Relaxed point defects in Sr3SiO (Pnma)

Each is one defect in a periodic cell, named by the atoms that it adds and removes. Nearby atoms may have rearranged, and its site needn't be the most stable one. Unless it was free, the lattice is the bulk crystal's, which may come from another functional.

Na in place of one Sr atom (NaO12Si12Sr35, charge -1), relaxed in r2SCAN+rVV10:
60
Lattice="-7.0991 0 7.1025 -7.0991 10.0459 0 -7.0991 -10.0459 -7.1025" pbc="T T T"
O -14.199 -0.002 -7.088
Sr -12.23 -4.729 -5.521
Sr -12.274 -0.284 -5.418
Sr -8.683 -4.664 -5.136
Sr -15.789 -0.304 -5.139
Sr -10.575 -7.527 -3.965
Sr -10.692 2.464 -3.876
Si -14.1 -2.574 -3.618
Si -6.935 -2.512 -3.581
O -17.729 0.003 -3.554
O -10.622 -0.017 -3.556
Si -7.237 -7.507 -3.535
O -10.657 -5.012 -3.548
O -10.656 5.004 -3.547
Sr -10.794 -2.467 -3.083
Sr -12.628 -5.346 -1.982
Sr -5.527 -5.288 -1.979
Sr -5.555 0.245 -2.012
Na -12.671 0.344 -2.026
Sr -9.071 -5.319 -1.581
Sr -16.051 0.316 -1.618
Sr -9.06 4.749 -1.599
Sr -9.17 0.289 -1.546
Sr -14.186 -2.457 -0.455
Sr -7.18 -2.518 -0.385
Sr -7.142 7.534 -0.388
Si -3.685 2.508 -0.052
Si -10.779 -7.54 -0.02
O -14.201 -5.007 -0.013
Si -17.633 -2.494 0.028
O -14.207 -0.005 0.031
O -7.115 -0.009 -0.003
Si -10.724 2.578 0.023
O -14.188 5.006 -0.009
O -7.091 5.021 -0.01
Si -10.518 7.542 0.02
Si -10.471 -2.567 0.09
Sr -14.047 2.468 0.327
Sr -14.169 -7.532 0.397
Sr -7.05 2.501 0.364
Sr -12.194 -0.273 1.48
Sr -12.238 -4.763 1.577
Sr -5.139 -0.277 1.585
Sr -12.234 5.314 1.58
Sr -8.705 5.264 1.94
Sr -15.781 -0.278 1.978
Sr -8.663 -0.287 1.997
Sr -15.783 5.213 1.963
Sr -10.611 2.502 3.19
O -10.649 -0.01 3.54
Si -14.056 7.513 3.514
Si -14.339 2.517 3.579
Si -7.228 2.477 3.585
O -10.652 5.023 3.555
Sr -10.7 -2.521 3.903
Sr -10.686 7.535 3.946
Sr -12.617 4.742 5.128
Sr -5.449 0.287 5.189
Sr -9.061 0.271 5.522
Sr -9.064 4.768 5.522

Na in place of one Sr atom (NaO12Si12Sr35, charge +1), loosely relaxed in r2SCAN+rVV10:
60
Lattice="-7.0991 0 7.1025 -7.0991 10.0459 0 -7.0991 -10.0459 -7.1025" pbc="T T T"
O -14.172 -0.007 -7.046
Sr -12.253 -4.688 -5.487
Sr -12.235 -0.214 -5.493
Sr -15.758 -0.239 -5.113
Sr -8.736 -4.69 -4.976
Sr -10.447 -7.497 -4.048
Sr -10.592 2.568 -3.899
Si -6.917 -2.495 -3.562
O -10.641 -9.942 -3.472
Si -7.198 -7.424 -3.5
O -10.654 -5.006 -3.484
O -3.509 -4.94 -3.481
Si -14.056 -2.477 -3.522
O -10.645 0.059 -3.496
Sr -10.78 -2.457 -3.069
Sr -12.573 -5.504 -1.98
Sr -12.674 -9.437 -1.875
Sr -12.58 0.431 -1.918
Sr -12.591 4.831 -1.876
Sr -5.453 0.354 -1.849
Sr -9.058 -5.225 -1.476
Sr -9.045 0.35 -1.536
Sr -16.168 0.447 -1.537
Sr -9.055 4.764 -1.518
Sr -7.152 -2.432 -0.365
Sr -14.236 -2.302 -0.409
Sr -7.189 7.62 -0.423
Si -10.764 -7.433 0.03
O -14.192 0.089 0.044
Si -10.792 2.568 -0.019
Si -3.804 2.596 -0.015
O -7.078 -4.939 0.076
Si -10.532 -2.475 0.094
O -7.114 0.061 0.073
O -7.117 5.086 0.056
Si -10.51 7.629 0.122
Si -17.502 -2.502 0.153
Sr -14.103 2.591 0.484
Sr -7.068 2.568 0.486
Na -14.058 -7.663 0.558
Sr -12.246 -0.279 1.683
Sr -5.157 -0.243 1.694
Sr -12.216 5.454 1.653
Sr -12.137 -4.682 1.759
Sr -8.722 -0.253 2.017
Sr -8.725 5.431 1.983
Sr -15.78 -0.254 2.052
Sr -15.723 5.382 2.061
Sr -10.768 2.571 3.087
Si -7.285 2.621 3.48
Si -14.035 7.621 3.546
O -10.634 0.095 3.622
O -10.646 5.069 3.629
Si -14.338 2.559 3.652
Sr -10.597 -2.391 4.1
Sr -10.688 7.629 4.099
Sr -12.626 4.8 5.203
O -7.217 2.667 5.287
Sr -9.069 4.524 5.48
Sr -8.945 0.627 5.594

Na in place of one Sr atom (NaO12Si12Sr35, atomic moments summing to 0.2 μB), loosely relaxed in r2SCAN+rVV10:
60
Lattice="-7.0991 0 7.1025 -7.0991 10.0459 0 -7.0991 -10.0459 -7.1025" pbc="T T T"
O -14.173 0.005 -7.052
Sr -12.266 -4.673 -5.455
Sr -12.243 -0.195 -5.489
Sr -15.756 -0.221 -5.117
Sr -8.716 -4.668 -5.013
Sr -10.451 -7.482 -4.02
Sr -10.589 2.57 -3.894
O -10.638 -9.939 -3.476
Si -7.203 -7.43 -3.469
O -10.65 -4.996 -3.487
O -3.517 -4.944 -3.478
Si -6.929 -2.475 -3.537
Si -14.059 -2.447 -3.547
O -10.645 0.059 -3.492
Sr -10.79 -2.464 -3.07
Sr -12.646 -9.445 -1.858
Sr -12.581 -5.513 -1.937
Sr -12.585 0.414 -1.913
Sr -5.448 0.356 -1.851
Sr -12.594 4.818 -1.882
Sr -9.05 -5.235 -1.506
Sr -9.035 0.341 -1.547
Sr -16.155 0.428 -1.544
Sr -9.049 4.778 -1.521
Sr -14.259 -2.354 -0.433
Sr -7.153 -2.435 -0.354
Sr -7.163 7.632 -0.404
O -14.188 0.071 0.046
Si -10.776 2.566 -0.009
Si -3.806 2.593 -0.014
Si -10.715 -7.444 0.05
O -7.08 -4.943 0.072
Si -17.564 -2.48 0.147
Si -10.517 -2.468 0.101
O -7.108 0.063 0.073
O -7.114 5.092 0.059
Si -10.514 7.628 0.118
Sr -14.133 2.583 0.475
Sr -7.081 2.573 0.482
Na -14.063 -7.622 0.553
Sr -12.164 -4.687 1.728
Sr -12.262 -0.296 1.674
Sr -5.16 -0.236 1.706
Sr -12.233 5.456 1.664
Sr -8.652 -4.665 2.039
Sr -15.801 -0.263 2.023
Sr -8.722 -0.252 2.01
Sr -8.715 5.447 1.995
Sr -10.754 2.571 3.105
Si -7.267 2.602 3.475
O -10.637 0.089 3.612
O -10.643 5.076 3.622
Si -14.049 7.614 3.552
Si -14.322 2.568 3.657
Sr -10.621 -2.405 4.081
Sr -10.678 7.625 4.094
Sr -12.601 4.804 5.217
O -7.212 2.639 5.281
Sr -9.026 4.531 5.493
Sr -8.938 0.615 5.581

One interstitial H atom (HO8Si8Sr24), relaxed in r2SCAN+rVV10 with the lattice free:
41
Lattice="7.0863 0 7.0935 -7.0936 10.0489 0.0076 -14.2019 20.0978 14.2176" pbc="T T T"
Si -7.218 12.559 3.57
Sr -3.558 7.536 3.885
Sr 1.554 4.803 5.093
Sr -5.54 10.266 5.1
Sr -2.011 10.309 5.526
Sr -9.086 14.772 5.502
Sr -0.112 7.528 6.713
O -0.02 5.015 7.075
Si -3.443 7.525 7.09
O -0.032 10.045 7.074
Si -3.69 12.559 7.06
Sr -6.996 12.559 7.387
Sr 1.951 5.332 8.649
Sr -12.237 19.786 8.664
Sr -1.598 9.802 9.057
Sr -8.695 15.276 9.051
H -15.394 22.608 9.489
Sr -3.588 12.559 10.265
O 3.52 5.026 10.617
Si 0.094 7.522 10.591
O -3.574 10.043 10.625
Si -14.25 22.608 10.714
Sr -10.659 17.582 10.994
Sr -5.541 14.868 12.218
Sr -12.635 20.299 12.226
Sr -2 10.346 12.595
Sr -16.206 24.858 12.642
Sr -7.213 17.59 13.822
Si -10.832 22.608 14.141
O -0.028 10.054 14.176
O -7.133 15.073 14.183
Si -10.544 17.593 14.199
Sr -14.153 22.608 14.561
Sr -5.16 15.364 15.756
Sr -19.348 29.851 15.771
Sr -8.702 19.891 16.152
Sr -15.793 25.364 16.174
Sr -10.718 22.608 17.379
O -3.57 15.06 17.728
Si -7.007 17.595 17.7
O -10.664 20.107 17.736

La in place of one Sr atom (LaO12Si12Sr35, charge +1), relaxed in r2SCAN+rVV10:
60
Lattice="-7.0991 0 7.1025 -7.0991 10.0459 0 -7.0991 -10.0459 -7.1025" pbc="T T T"
Sr -12.214 -4.713 -5.544
Sr -12.203 -0.343 -5.505
Sr -8.694 -4.735 -5.119
Sr -15.802 -0.299 -5.121
Sr -10.62 -7.534 -3.958
Sr -10.563 2.511 -3.946
Si -7.239 -7.54 -3.617
Si -14.047 -2.506 -3.585
Si -6.947 -2.532 -3.599
O -10.64 -0.005 -3.55
O -10.644 -5.029 -3.544
O -17.74 0.005 -3.546
Sr -10.673 -2.512 -3.128
Sr -12.632 -5.282 -2.017
Sr -5.534 -5.32 -1.989
Sr -12.62 0.284 -1.986
Sr -5.519 0.293 -1.987
Sr -16.182 0.29 -1.558
Sr -9.064 0.307 -1.568
Sr -9.079 4.725 -1.562
Sr -9.094 -5.324 -1.549
Sr -14.269 -2.511 -0.403
Sr -7.169 -2.511 -0.421
Sr -7.17 7.533 -0.402
Si -10.814 2.508 -0.061
O -14.186 -9.931 0.021
Si -10.883 -7.541 -0.038
O -14.199 -5.145 0.016
O -7.107 -5.034 -0.009
Si -17.587 -2.51 0.03
Si -10.504 -2.524 0.034
O -14.204 -0.007 -0.009
O -7.094 0.002 -0.002
Si -3.659 2.515 -0.026
O -7.091 5.034 -0.001
Si -10.488 7.543 0.038
La -14.052 -7.537 0.424
Sr -14.112 2.507 0.425
Sr -7.014 2.513 0.409
Sr -12.2 -4.687 1.592
Sr -12.221 -0.316 1.571
Sr -5.128 -0.308 1.564
Sr -12.214 5.333 1.557
Sr -15.758 -0.307 1.995
Sr -8.677 -0.294 1.974
Sr -15.751 5.328 1.996
Sr -8.665 5.317 1.978
Sr -10.613 2.513 3.117
O -10.648 0.003 3.546
O -10.651 5.02 3.541
Si -14.045 7.545 3.524
Si -14.347 2.512 3.582
Si -7.245 2.513 3.596
O -17.744 5.021 3.55
Sr -10.685 -2.511 3.973
Sr -10.694 7.524 3.953
Sr -5.522 0.261 5.088
Sr -12.632 4.738 5.111
Sr -9.079 0.318 5.51
Sr -9.094 4.703 5.512

La in place of one Sr atom (LaO12Si12Sr35, charge -1), relaxed in r2SCAN+rVV10:
60
Lattice="-7.0991 0 7.1025 -7.0991 10.0459 0 -7.0991 -10.0459 -7.1025" pbc="T T T"
Sr -12.227 -4.744 -5.497
Sr -12.224 -0.294 -5.482
Sr -8.703 -4.719 -5.137
Sr -15.799 -0.283 -5.119
Sr -10.607 2.512 -3.952
Sr -10.565 -7.533 -3.946
Si -7.193 -7.542 -3.56
Si -14.058 -2.508 -3.587
Si -6.952 -2.521 -3.59
O -10.626 -5.024 -3.539
O -17.732 0.006 -3.535
O -10.639 -0.004 -3.542
O -10.641 5.022 -3.547
Sr -10.688 -2.512 -3.128
Sr -12.582 -5.326 -1.957
Sr -5.491 0.304 -1.959
Sr -12.592 0.305 -1.95
Sr -12.588 4.705 -1.94
Sr -9.048 -5.309 -1.581
Sr -16.152 0.273 -1.566
Sr -9.036 0.301 -1.59
Sr -9.041 4.729 -1.593
Sr -14.223 -2.503 -0.403
Sr -7.136 -2.513 -0.404
Sr -7.12 7.532 -0.388
Si -10.82 -7.535 -0.058
O -14.186 -9.945 0.023
O -14.201 -5.118 0.017
O -14.191 -0.004 0.008
O -7.082 0.003 0.005
Si -10.754 2.511 -0.027
Si -3.615 2.512 -0.029
O -14.193 5.015 0.004
O -7.079 5.034 0.006
Si -17.607 -2.508 0.056
Si -10.52 -2.519 0.053
Si -10.509 7.544 0.057
La -14.149 -7.532 0.408
Sr -14.142 2.51 0.417
Sr -7.039 2.515 0.417
Sr -12.22 -4.731 1.611
Sr -12.233 -0.283 1.608
Sr -5.143 -0.279 1.606
Sr -12.231 5.304 1.599
Sr -8.688 5.315 1.948
Sr -8.676 -4.728 1.967
Sr -15.775 -0.295 1.988
Sr -8.691 -0.292 1.956
Sr -10.585 2.517 3.158
Si -14.062 7.54 3.534
O -10.635 0.002 3.558
Si -14.311 2.513 3.595
Si -7.221 2.515 3.601
O -10.642 5.029 3.553
Sr -10.69 -2.514 3.96
Sr -10.694 7.536 3.958
Sr -5.489 0.304 5.127
Sr -12.592 4.729 5.152
Sr -9.049 0.273 5.498
Sr -9.05 4.748 5.483

La in place of one Sr atom (LaO12Si12Sr35, atomic moments summing to 0.3 μB), loosely relaxed in r2SCAN+rVV10:
60
Lattice="-7.0991 0 7.1025 -7.0991 10.0459 0 -7.0991 -10.0459 -7.1025" pbc="T T T"
Sr -12.221 -4.73 -5.53
Sr -12.219 -0.314 -5.499
Sr -8.702 -4.731 -5.128
Sr -15.799 -0.289 -5.114
Sr -10.589 -7.537 -3.955
Sr -10.599 2.511 -3.966
Si -7.216 -7.54 -3.587
Si -14.055 -2.511 -3.589
Si -6.951 -2.526 -3.597
O -10.646 -0.005 -3.55
O -10.649 5.019 -3.553
O -10.641 -5.029 -3.545
O -17.742 0.003 -3.544
Sr -10.691 -2.513 -3.135
Sr -12.608 -5.317 -1.984
Sr -12.61 0.302 -1.968
Sr -5.512 0.306 -1.975
Sr -12.616 4.709 -1.968
Sr -9.081 -5.327 -1.566
Sr -16.174 0.291 -1.567
Sr -9.057 0.312 -1.583
Sr -9.065 4.72 -1.583
Sr -14.251 -2.506 -0.41
Sr -7.157 -2.517 -0.42
Sr -7.149 7.528 -0.397
Si -10.852 -7.542 -0.059
O -14.195 -9.939 0.017
O -14.208 -5.13 0.013
Si -17.6 -2.508 0.034
Si -10.509 -2.521 0.036
O -14.205 -0.007 -0.006
O -7.094 -0.004 -0.003
Si -10.78 2.511 -0.047
Si -3.632 2.512 -0.035
O -14.205 5.011 -0.007
O -7.093 5.031 0
Si -10.501 7.546 0.038
La -14.105 -7.533 0.415
Sr -14.133 2.507 0.418
Sr -7.03 2.509 0.406
Sr -12.21 -4.721 1.591
Sr -12.23 -0.299 1.578
Sr -5.139 -0.289 1.58
Sr -12.224 5.313 1.568
Sr -15.772 -0.296 1.988
Sr -8.69 -0.282 1.963
Sr -15.77 5.308 1.978
Sr -8.683 5.311 1.963
Sr -10.602 2.514 3.131
O -10.652 0 3.547
O -10.655 5.023 3.544
Si -14.056 7.543 3.523
Si -14.331 2.509 3.587
Si -7.237 2.515 3.595
Sr -10.697 -2.516 3.961
Sr -10.695 7.529 3.953
Sr -5.508 0.294 5.106
Sr -12.62 4.728 5.129
Sr -9.07 0.295 5.494
Sr -9.078 4.729 5.493

La in place of one Sr atom (LaO12Si12Sr35, charge +1), relaxed in HSE06:
60
Lattice="-7.0991 0 7.1025 -7.0991 10.0459 0 -7.0991 -10.0459 -7.1025" pbc="T T T"
Sr -12.207 -4.703 -5.551
Sr -12.2 -0.35 -5.509
Sr -8.686 -4.735 -5.112
Sr -15.799 -0.299 -5.116
Sr -10.623 -7.536 -3.969
Sr -10.569 2.514 -3.953
Si -7.243 -7.54 -3.626
Si -14.037 -2.507 -3.59
Si -6.938 -2.531 -3.602
O -10.638 -0.004 -3.55
O -10.644 -5.032 -3.544
O -17.742 0.003 -3.546
Sr -10.674 -2.514 -3.123
Sr -12.639 -5.286 -2.022
Sr -5.541 -5.317 -1.997
Sr -12.623 0.283 -1.991
Sr -5.525 0.294 -1.995
Sr -16.19 0.298 -1.552
Sr -9.069 0.318 -1.562
Sr -9.082 4.716 -1.557
Sr -9.102 -5.333 -1.539
Sr -14.279 -2.512 -0.407
Sr -7.176 -2.512 -0.426
Sr -7.184 7.536 -0.408
Si -10.821 2.511 -0.064
O -14.19 -9.922 0.02
Si -10.904 -7.54 -0.043
O -14.195 -5.154 0.02
O -7.106 -5.035 -0.008
Si -17.58 -2.512 0.033
Si -10.492 -2.522 0.037
O -14.205 -0.005 -0.01
O -7.094 0.002 -0.004
Si -3.666 2.513 -0.028
O -7.091 5.035 0.001
Si -10.481 7.542 0.043
La -14.043 -7.538 0.429
Sr -14.1 2.507 0.432
Sr -7.004 2.513 0.417
Sr -12.192 -4.68 1.591
Sr -12.216 -0.326 1.562
Sr -5.125 -0.32 1.557
Sr -12.206 5.34 1.55
Sr -15.751 -0.307 2.001
Sr -8.671 -0.296 1.98
Sr -15.741 5.331 2.005
Sr -8.656 5.318 1.989
Sr -10.612 2.513 3.112
O -10.651 0.001 3.542
O -10.65 5.02 3.543
Si -14.037 7.544 3.521
Si -14.354 2.512 3.585
Si -7.253 2.512 3.605
O -17.74 5.025 3.553
Sr -10.683 -2.509 3.98
Sr -10.692 7.522 3.96
Sr -5.527 0.263 5.082
Sr -12.639 4.735 5.104
Sr -9.086 0.329 5.512
Sr -9.097 4.694 5.519

La in place of one Sr atom (LaO12Si12Sr35, atomic moments summing to 0.3 μB), relaxed in HSE06:
60
Lattice="-7.0991 0 7.1025 -7.0991 10.0459 0 -7.0991 -10.0459 -7.1025" pbc="T T T"
Sr -12.217 -4.721 -5.534
Sr -12.214 -0.328 -5.506
Sr -8.692 -4.72 -5.12
Sr -15.8 -0.299 -5.115
Sr -10.584 -7.537 -3.964
Sr -10.61 2.512 -3.966
Si -7.217 -7.543 -3.599
Si -14.049 -2.512 -3.594
Si -6.942 -2.523 -3.603
O -10.644 -0.006 -3.551
O -10.64 -5.029 -3.549
O -17.743 0.001 -3.547
Sr -10.693 -2.515 -3.124
Sr -12.616 -5.319 -1.997
Sr -12.614 0.301 -1.976
Sr -5.513 0.3 -1.978
Sr -12.623 4.713 -1.978
Sr -9.083 -5.333 -1.563
Sr -16.182 0.295 -1.56
Sr -9.06 0.318 -1.579
Sr -9.068 4.714 -1.578
Sr -14.255 -2.51 -0.415
Sr -7.162 -2.514 -0.427
Sr -7.158 7.534 -0.406
Si -10.886 -7.534 -0.056
O -14.197 -9.937 0.017
O -14.204 -5.137 0.014
O -7.105 -5.033 -0.006
Si -17.593 -2.514 0.041
Si -10.505 -2.521 0.043
O -14.204 -0.007 -0.007
O -7.094 0 -0.004
Si -10.787 2.514 -0.043
Si -3.638 2.513 -0.03
O -7.089 5.035 0
Si -10.495 7.54 0.045
La -14.116 -7.537 0.408
Sr -14.126 2.507 0.419
Sr -7.021 2.513 0.413
Sr -12.205 -4.701 1.592
Sr -12.227 -0.309 1.572
Sr -5.134 -0.304 1.571
Sr -12.218 5.327 1.561
Sr -15.767 -0.299 1.992
Sr -8.685 -0.291 1.967
Sr -15.757 5.321 1.987
Sr -8.671 5.316 1.971
Sr -10.601 2.512 3.134
O -10.652 -0.005 3.544
O -17.744 5.022 3.55
O -10.653 5.025 3.542
Si -14.049 7.543 3.521
Si -14.338 2.512 3.589
Si -7.241 2.512 3.603
Sr -10.69 -2.517 3.97
Sr -10.698 7.529 3.962
Sr -5.511 0.294 5.102
Sr -12.625 4.728 5.121
Sr -9.078 0.299 5.501
Sr -9.082 4.72 5.498

La in place of one Sr atom (LaO12Si12Sr35, charge -1), relaxed in HSE06:
60
Lattice="-7.0991 0 7.1025 -7.0991 10.0459 0 -7.0991 -10.0459 -7.1025" pbc="T T T"
Sr -12.222 -4.736 -5.504
Sr -12.219 -0.305 -5.488
Sr -8.694 -4.709 -5.129
Sr -15.799 -0.296 -5.116
Sr -10.553 -7.535 -3.951
Sr -10.617 2.515 -3.961
Si -7.188 -7.544 -3.578
Si -14.053 -2.511 -3.586
Si -6.943 -2.518 -3.592
O -10.626 -5.023 -3.542
O -17.733 0.002 -3.537
O -10.636 -0.002 -3.542
O -10.637 5.024 -3.545
Sr -10.694 -2.511 -3.122
Sr -12.587 -5.337 -1.965
Sr -12.594 0.31 -1.956
Sr -5.491 0.306 -1.958
Sr -12.596 4.708 -1.952
Sr -9.057 -5.325 -1.576
Sr -16.164 0.289 -1.557
Sr -9.041 0.311 -1.582
Sr -9.043 4.723 -1.589
Sr -14.223 -2.507 -0.404
Sr -7.134 -2.512 -0.412
Sr -7.126 7.537 -0.392
Si -10.857 -7.531 -0.052
O -14.19 -9.941 0.023
O -14.197 -5.123 0.019
O -14.191 -0.005 0.005
O -7.083 0.003 0.006
Si -10.756 2.516 -0.027
Si -3.607 2.513 -0.023
O -14.194 5.016 0.002
O -7.079 5.037 0.007
Si -17.6 -2.515 0.055
Si -10.511 -2.519 0.055
Si -10.504 7.538 0.056
La -14.152 -7.533 0.411
Sr -14.144 2.508 0.416
Sr -7.031 2.516 0.423
Sr -12.213 -4.719 1.612
Sr -12.229 -0.29 1.596
Sr -5.136 -0.288 1.596
Sr -12.225 5.313 1.59
Sr -8.667 -4.727 1.975
Sr -15.772 -0.297 1.988
Sr -8.688 -0.292 1.961
Sr -8.679 5.322 1.958
Sr -10.581 2.515 3.161
Si -14.056 7.542 3.532
O -10.64 -0.004 3.555
Si -14.317 2.512 3.598
Si -7.221 2.515 3.613
O -10.643 5.03 3.554
Sr -10.691 -2.516 3.969
Sr -10.698 7.535 3.964
Sr -5.488 0.313 5.125
Sr -12.6 4.722 5.146
Sr -9.059 0.28 5.501
Sr -9.055 4.739 5.488

F in place of one O atom (FO11Si12Sr36, charge +1), relaxed in r2SCAN+rVV10:
60
Lattice="-7.0991 0 7.1025 -7.0991 10.0459 0 -7.0991 -10.0459 -7.1025" pbc="T T T"
Sr -12.204 -4.718 -5.528
Sr -12.17 -0.307 -5.462
Sr -8.669 -4.69 -5.117
Sr -15.829 -0.304 -5.06
Sr -10.564 -7.514 -3.976
Sr -10.596 2.525 -3.98
Si -14.032 -2.495 -3.62
Si -6.938 -2.511 -3.59
O -10.643 -0.001 -3.557
Si -7.246 -7.559 -3.54
O -10.639 -5.021 -3.548
Sr -10.674 -2.516 -3.113
Sr -12.621 -5.314 -1.989
Sr -5.541 -5.331 -1.995
Sr -12.612 0.303 -1.966
Sr -5.546 0.292 -1.997
Sr -9.082 -5.347 -1.554
Sr -9.069 0.32 -1.574
Sr -9.082 4.692 -1.575
Sr -16.167 0.304 -1.545
Sr -14.27 -2.507 -0.433
Sr -7.182 -2.512 -0.43
Sr -7.157 7.445 -0.411
Si -10.841 -7.559 -0.054
O -14.204 -5.016 0
O -7.097 -5.023 -0.001
Si -17.62 -2.492 0.037
Si -10.493 -2.512 0.043
O -14.196 0 0.002
O -7.099 0 -0.003
Si -10.799 2.513 -0.045
Si -3.672 2.491 -0.039
O -7.091 5.016 -0.002
Si -10.45 7.557 0.052
Sr -14.136 -7.444 0.409
Sr -14.11 2.513 0.426
Sr -7.022 2.506 0.433
Sr -5.126 -0.305 1.543
Sr -12.212 -4.692 1.57
Sr -12.224 -0.321 1.571
Sr -12.211 5.348 1.551
Sr -8.654 -4.713 1.994
Sr -15.748 -0.295 1.996
Sr -8.682 -0.303 1.965
Sr -8.672 5.315 1.989
Sr -10.617 2.517 3.112
O -10.647 -5.022 3.55
O -10.655 5.021 3.545
Si -14.046 7.559 3.537
O -10.651 0.002 3.556
O -3.548 0 3.55
Si -14.355 2.512 3.587
Si -7.261 2.496 3.619
Sr -10.698 -2.524 3.977
Sr -10.729 7.514 3.973
Sr -5.465 0.303 5.058
Sr -12.623 4.689 5.117
Sr -9.124 0.307 5.459
Sr -9.089 4.718 5.523
F -14.196 10.045 7.102

F in place of one O atom (FO11Si12Sr36, charge +1), relaxed in HSE06:
60
Lattice="-7.0991 0 7.1025 -7.0991 10.0459 0 -7.0991 -10.0459 -7.1025" pbc="T T T"
Sr -12.197 -4.709 -5.536
Sr -12.152 -0.319 -5.461
Sr -8.663 -4.686 -5.109
Sr -15.829 -0.311 -5.043
Sr -10.564 -7.513 -3.985
Sr -10.594 2.526 -3.984
Si -14.019 -2.498 -3.626
Si -6.928 -2.513 -3.594
O -10.639 0 -3.554
Si -7.254 -7.558 -3.538
O -10.642 -5.022 -3.549
Sr -10.674 -2.518 -3.105
Sr -12.631 -5.314 -1.998
Sr -5.548 -5.333 -2.003
Sr -12.617 0.306 -1.972
Sr -5.555 0.294 -2.006
Sr -9.076 0.329 -1.568
Sr -9.09 4.684 -1.567
Sr -9.09 -5.355 -1.547
Sr -16.171 0.314 -1.536
Sr -14.279 -2.505 -0.441
Sr -7.191 -2.513 -0.435
Sr -7.164 7.431 -0.42
Si -10.854 -7.557 -0.056
O -14.205 -5.011 -0.001
O -7.098 -5.023 -0.001
Si -17.613 -2.492 0.039
Si -10.485 -2.515 0.045
O -14.193 0 0.004
O -7.102 0 -0.005
Si -10.807 2.514 -0.046
Si -3.68 2.493 -0.04
O -7.089 5.011 -0.001
Si -10.438 7.557 0.054
Sr -14.129 -7.431 0.418
Sr -14.1 2.513 0.433
Sr -7.012 2.505 0.439
Sr -5.122 -0.316 1.532
Sr -12.203 5.355 1.543
Sr -12.204 -4.682 1.564
Sr -12.218 -0.329 1.565
Sr -15.739 -0.295 2.005
Sr -8.677 -0.308 1.97
Sr -15.745 5.334 2.002
Sr -8.663 5.314 1.997
Sr -10.619 2.518 3.102
O -10.647 -5.023 3.55
O -3.548 0 3.55
O -10.653 5.022 3.547
Si -14.038 7.557 3.535
O -10.655 0 3.552
Si -14.365 2.513 3.591
Si -7.273 2.496 3.624
Sr -10.698 -2.526 3.983
Sr -10.729 7.513 3.983
Sr -5.464 0.311 5.041
Sr -12.631 4.687 5.109
Sr -9.142 0.318 5.459
Sr -9.096 4.709 5.532
F -7.097 -0.001 7.101

F in place of one O atom (FO11Si12Sr36, atomic moments summing to 0.2 μB), relaxed in HSE06:
60
Lattice="-7.0991 0 7.1025 -7.0991 10.0459 0 -7.0991 -10.0459 -7.1025" pbc="T T T"
Sr -12.207 -4.727 -5.515
Sr -12.159 -0.304 -5.451
Sr -8.671 -4.674 -5.126
Sr -15.831 -0.32 -5.055
Sr -10.542 -7.515 -3.977
Sr -10.576 2.526 -3.974
Si -14.027 -2.496 -3.621
Si -6.934 -2.51 -3.589
O -17.739 -0.001 -3.55
O -10.635 -0.002 -3.554
Si -7.234 -7.561 -3.534
O -10.634 -5.024 -3.548
Sr -10.684 -2.521 -3.11
Sr -12.609 -5.329 -1.977
Sr -12.598 0.312 -1.954
Sr -5.535 0.303 -1.989
Sr -12.625 4.702 -1.981
Sr -9.07 -5.344 -1.561
Sr -9.059 0.314 -1.575
Sr -9.069 4.696 -1.582
Sr -16.154 0.298 -1.544
Sr -14.239 -2.506 -0.433
Sr -7.156 -2.514 -0.427
Sr -7.126 7.436 -0.413
Si -10.828 -7.557 -0.056
O -14.198 -5.015 0.003
Si -17.623 -2.494 0.048
Si -10.497 -2.517 0.049
F -21.29 0 0.001
O -14.186 0 0.007
O -7.095 -0.002 -0.002
Si -10.782 2.515 -0.047
Si -3.655 2.492 -0.046
O -14.191 5.021 0.001
O -7.084 5.014 0.001
Si -10.45 7.556 0.061
Sr -14.152 -7.438 0.416
Sr -14.122 2.512 0.43
Sr -7.041 2.504 0.434
Sr -5.125 -0.3 1.546
Sr -12.21 -4.697 1.582
Sr -12.22 -0.316 1.578
Sr -12.211 5.342 1.563
Sr -8.655 -4.703 1.986
Sr -15.745 -0.303 1.994
Sr -8.683 -0.314 1.96
Sr -8.672 5.329 1.982
Sr -10.596 2.519 3.113
Si -14.045 7.559 3.537
O -10.647 0.001 3.557
Si -14.345 2.509 3.591
Si -7.252 2.494 3.623
O -17.74 5.023 3.552
O -10.647 5.022 3.551
Sr -10.701 -2.527 3.978
Sr -10.738 7.513 3.979
Sr -5.449 0.318 5.059
Sr -12.609 4.671 5.13
Sr -9.121 0.302 5.453
Sr -9.074 4.722 5.517
